Relaxed crystal structures

Bi3AlS6 (P21/m), relaxed in r2SCAN+rVV10:
{"group": "P2_1/m", "cell": {"a": 15.659, "b": 3.961, "c": 7.851, "beta": 92.83}, "sites": [["Bi", "2e", 1.023, 0.25, 0.2442], ["Bi", "2e", 0.2118, 0.25, 0.8699], ["Bi", "2e", 0.5208, 0.25, 0.2265], ["Al", "2e", 0.2836, 0.75, 0.386], ["S", "2e", 0.9246, 0.75, 0.3693], ["S", "2e", 0.0966, 0.75, 0.0106], ["S", "2e", 0.2741, 0.75, 0.676], ["S", "2e", 0.4245, 0.75, 0.3805], ["S", "2e", 0.5972, 0.75, 0.0317], ["S", "2e", 0.2266, 0.25, 0.2812]]}

Bi4Te5S (R-3m), relaxed in rev-vdW-DF2:
{"group": "R-3m", "cell": {"a": 4.346, "c": 61.11}, "sites": [["S", "3a", 0, 0, 0], ["Te", "3b", 0, 0, 0.5], ["Te", "6c", 0, 0, 0.1037], ["Bi", "6c", 0, 0, 0.2007], ["Bi", "6c", 0, 0, 0.3055], ["Te", "6c", 0, 0, 0.3901]]}

Bi2S3 (Pnma), no spin, relaxed in r2SCAN+rVV10:
{"group": "Pnma", "cell": {"a": 10.615, "b": 4.02, "c": 12.581}, "sites": [["Bi", "4c", 0.0232, 0.25, 0.1471], ["Bi", "4c", 0.1734, 0.25, 0.5354], ["S", "4c", 0.1419, 0.25, 0.9587], ["S", "4c", 0.3199, 0.25, 0.7105], ["S", "4c", 0.4602, 0.25, 0.1231]]}
